Relaxed crystal structures

VReB (Ima2), relaxed in r2SCAN:
{"group": "Ima2", "cell": {"a": 4.522, "b": 5.372, "c": 5.393}, "sites": [["V", "4b", 0.25, 0.1676, 0.668], ["Re", "4b", 0.25, 0.8288, 0.3321], ["B", "4a", 0, 0, -0.0013]]}

V3Re5B4 (Pm), relaxed in r2SCAN:
{"group": "Pm", "cell": {"a": 5.408, "b": 4.537, "c": 5.411, "beta": 89.76}, "sites": [["V", "1a", 0.168, 0, 0.668], ["V", "1a", 0.3362, 0, 0.1624], ["Re", "1a", 0.8448, 0, 0.3324], ["Re", "1a", 0.6789, 0, 0.8323], ["V", "1b", 0.833, 0.5, 0.6631], ["Re", "1b", 0.1775, 0.5, 0.3346], ["Re", "1b", 0.6698, 0.5, 0.1721], ["Re", "1b", 0.3331, 0.5, 0.8265], ["B", "2c", 0.0056, 0.2642, -0.004], ["B", "2c", 0.5025, 0.2248, 0.4982]]}

V3Re5B4 (P1), relaxed in r2SCAN:
{"group": "P1", "cell": {"a": 4.45, "b": 4.489, "c": 7.956, "alpha": 82.19, "beta": 73.97, "gamma": 60.31}, "sites": [["V", "1a", 0.9167, 0, 0.1667], ["V", "1a", 0.6602, 0.4985, 0.6692], ["V", "1a", 0.66, 0.67, 0.0043], ["Re", "1a", 0.0838, 0.004, 0.8369], ["Re", "1a", 0.8254, 0.5034, 0.3322], ["Re", "1a", 0.3364, 0.3278, 0.0035], ["Re", "1a", 0.411, 0.1709, 0.5063], ["Re", "1a", 0.0776, 0.8342, 0.5028], ["B", "1a", 0.6382, -0.0198, 0.7542], ["B", "1a", 0.3742, 0.0072, 0.2516], ["B", "1a", 0.1004, 0.5177, 0.757], ["B", "1a", 0.374, 0.4941, 0.2485]]}

V3Re5B4 (P1), no spin, relaxed in r2SCAN:
{"group": "P1", "cell": {"a": 4.433, "b": 4.47, "c": 7.978, "alpha": 82.21, "beta": 74.07, "gamma": 60.7}, "sites": [["V", "1a", 0.9167, 0, 0.1667], ["Re", "1a", 0.6758, 0.4969, 0.6669], ["V", "1a", 0.6732, 0.6628, -0.0017], ["Re", "1a", 0.0874, -0.0083, 0.8376], ["Re", "1a", 0.8492, 0.4931, 0.3291], ["Re", "1a", 0.3461, 0.3212, 0.0069], ["Re", "1a", 0.4215, 0.1663, 0.4983], ["V", "1a", 0.0902, 0.8283, 0.5017], ["B", "1a", 0.625, 0.0025, 0.7499], ["B", "1a", 0.3817, -0.0283, 0.2506], ["B", "1a", 0.1388, 0.4875, 0.7542], ["B", "1a", 0.3806, 0.5216, 0.2481]]}

V3Re3Os2B4 (P1), no spin, relaxed in r2SCAN:
{"group": "P1", "cell": {"a": 4.43, "b": 4.448, "c": 7.954, "alpha": 82.3, "beta": 74.25, "gamma": 60.67}, "sites": [["V", "1a", 0.9167, 0, 0.1667], ["Re", "1a", 0.6748, 0.5019, 0.6667], ["V", "1a", 0.6748, 0.6662, 0.0004], ["Re", "1a", 0.0846, -0.0078, 0.84], ["Re", "1a", 0.8461, 0.4984, 0.3321], ["Os", "1a", 0.3423, 0.3264, 0.0101], ["Os", "1a", 0.4228, 0.1667, 0.4975], ["V", "1a", 0.087, 0.8309, 0.5029], ["B", "1a", 0.6168, 0.0128, 0.7517], ["B", "1a", 0.3761, -0.0249, 0.2513], ["B", "1a", 0.1432, 0.4828, 0.7556], ["B", "1a", 0.38, 0.5265, 0.2494]]}
